Relaxed structures: Ba2SrSn2O7

In Ba2SrSn2O7 at 10 GPa, every Sr atom was replaced by Ca, Cd or Pb. Each began in the structure of Ba2SrSn2O7, and the atoms and the lattice relaxed at 10 GPa within its symmetry.

Ba2SrSn2O7 (I4/mmm), at 10 GPa, relaxed in HSE06 (VASP):
{"group": "I4/mmm", "cell": {"a": 4.022, "c": 20.89}, "sites": [["Ba", "4e", 0, 0, 0.1853], ["O", "2b", 0, 0, 0.5], ["O", "4e", 0, 0, 0.3066], ["O", "8g", 0, 0.5, 0.0926], ["Sn", "4e", 0, 0, 0.4043], ["Sr", "2a", 0, 0, 0]]}

Ba2SrSn2O7 (I4/mmm), at 10 GPa, relaxed in GAM (VASP):
{"group": "I4/mmm", "cell": {"a": 4.08, "c": 21.147}, "sites": [["Ba", "4e", 0, 0, 0.1858], ["O", "2b", 0, 0, 0.5], ["O", "4e", 0, 0, 0.3063], ["O", "8g", 0, 0.5, 0.0927], ["Sn", "4e", 0, 0, 0.4044], ["Sr", "2a", 0, 0, 0]]}

Ba2CaSn2O7 (I4/mmm), at 10 GPa, relaxed in HSE06 (VASP):
{"group": "I4/mmm", "cell": {"a": 4.004, "c": 20.782}, "sites": [["Ba", "4e", 0, 0, 0.1846], ["Ca", "2a", 0, 0, 0], ["O", "2b", 0, 0, 0.5], ["O", "4e", 0, 0, 0.3068], ["O", "8g", 0, 0.5, 0.0907], ["Sn", "4e", 0, 0, 0.4051]]}

Ba2CaSn2O7 (I4/mmm), at 10 GPa, relaxed in PBEsol (VASP):
{"group": "I4/mmm", "cell": {"a": 4.004, "c": 20.679}, "sites": [["Ba", "4e", 0, 0, 0.1844], ["Ca", "2a", 0, 0, 0], ["O", "2b", 0, 0, 0.5], ["O", "4e", 0, 0, 0.3053], ["O", "8g", 0, 0.5, 0.0905], ["Sn", "4e", 0, 0, 0.4044]]}

Ba2CaSn2O7 (I4/mmm), at 10 GPa, relaxed in r2SCAN (VASP):
{"group": "I4/mmm", "cell": {"a": 4.012, "c": 20.85}, "sites": [["Ba", "4e", 0, 0, 0.1847], ["Ca", "2a", 0, 0, 0], ["O", "2b", 0, 0, 0.5], ["O", "4e", 0, 0, 0.3068], ["O", "8g", 0, 0.5, 0.0904], ["Sn", "4e", 0, 0, 0.4052]]}

Ba2CaSn2O7 (I4/mmm), at 10 GPa, relaxed in GAM (VASP):
{"group": "I4/mmm", "cell": {"a": 4.059, "c": 21.036}, "sites": [["Ba", "4e", 0, 0, 0.1851], ["Ca", "2a", 0, 0, 0], ["O", "2b", 0, 0, 0.5], ["O", "4e", 0, 0, 0.3066], ["O", "8g", 0, 0.5, 0.0905], ["Sn", "4e", 0, 0, 0.4053]]}

Ba2CdSn2O7 (I4/mmm), at 10 GPa, relaxed in HSE06 (VASP):
{"group": "I4/mmm", "cell": {"a": 4.005, "c": 20.706}, "sites": [["Ba", "4e", 0, 0, 0.1843], ["Cd", "2a", 0, 0, 0], ["O", "2b", 0, 0, 0.5], ["O", "4e", 0, 0, 0.3068], ["O", "8g", 0, 0.5, 0.0906], ["Sn", "4e", 0, 0, 0.4055]]}

Ba2CdSn2O7 (I4/mmm), at 10 GPa, relaxed in PBEsol (VASP):
{"group": "I4/mmm", "cell": {"a": 4.007, "c": 20.589}, "sites": [["Ba", "4e", 0, 0, 0.184], ["Cd", "2a", 0, 0, 0], ["O", "2b", 0, 0, 0.5], ["O", "4e", 0, 0, 0.3054], ["O", "8g", 0, 0.5, 0.0908], ["Sn", "4e", 0, 0, 0.4048]]}

Ba2CdSn2O7 (I4/mmm), at 10 GPa, relaxed in r2SCAN (VASP):
{"group": "I4/mmm", "cell": {"a": 4.013, "c": 20.769}, "sites": [["Ba", "4e", 0, 0, 0.1844], ["Cd", "2a", 0, 0, 0], ["O", "2b", 0, 0, 0.5], ["O", "4e", 0, 0, 0.3068], ["O", "8g", 0, 0.5, 0.0905], ["Sn", "4e", 0, 0, 0.4056]]}

Ba2CdSn2O7 (I4/mmm), at 10 GPa, relaxed in GAM (VASP):
{"group": "I4/mmm", "cell": {"a": 4.066, "c": 20.986}, "sites": [["Ba", "4e", 0, 0, 0.1849], ["Cd", "2a", 0, 0, 0], ["O", "2b", 0, 0, 0.5], ["O", "4e", 0, 0, 0.3066], ["O", "8g", 0, 0.5, 0.0914], ["Sn", "4e", 0, 0, 0.4055]]}

Ba2PbSn2O7 (I4/mmm), at 10 GPa, relaxed in HSE06 (VASP):
{"group": "I4/mmm", "cell": {"a": 4.03, "c": 20.923}, "sites": [["Ba", "4e", 0, 0, 0.1856], ["O", "2b", 0, 0, 0.5], ["O", "4e", 0, 0, 0.3066], ["O", "8g", 0, 0.5, 0.0941], ["Pb", "2a", 0, 0, 0], ["Sn", "4e", 0, 0, 0.4041]]}

Ba2PbSn2O7 (I4/mmm), at 10 GPa, relaxed in PBEsol (VASP):
{"group": "I4/mmm", "cell": {"a": 4.03, "c": 20.822}, "sites": [["Ba", "4e", 0, 0, 0.1855], ["O", "2b", 0, 0, 0.5], ["O", "4e", 0, 0, 0.3054], ["O", "8g", 0, 0.5, 0.0944], ["Pb", "2a", 0, 0, 0], ["Sn", "4e", 0, 0, 0.4036]]}

Ba2PbSn2O7 (I4/mmm), at 10 GPa, relaxed in GAM (VASP):
{"group": "I4/mmm", "cell": {"a": 4.094, "c": 21.2}, "sites": [["Ba", "4e", 0, 0, 0.1862], ["O", "2b", 0, 0, 0.5], ["O", "4e", 0, 0, 0.3063], ["O", "8g", 0, 0.5, 0.0948], ["Pb", "2a", 0, 0, 0], ["Sn", "4e", 0, 0, 0.404]]}
